Relaxed structures: Au4Al with In on 1 of 4 Al sites

The cell and atoms relaxed within their starting symmetry. The learned potential PET-MAD chose the sites of any additives.

The crystal (Al3Au16In), relaxed in r2SCAN:
{"group": "R3", "cell": {"a": 9.965, "c": 12.136}, "sites": [["Al", "9b", 0.128, 0.7474, 0.5609], ["Au", "3a", 0, 0, 0.9349], ["Au", "9b", 0.0037, 0.8289, 0.13], ["Au", "9b", 0.0138, 0.4271, 0.6253], ["Au", "9b", 0.0292, 0.5851, 0.0195], ["Au", "9b", 0.062, 0.1981, 0.7367], ["Au", "9b", 0.1775, 0.4792, 0.1774], ["In", "3a", 0, 0, 0.3156]]}
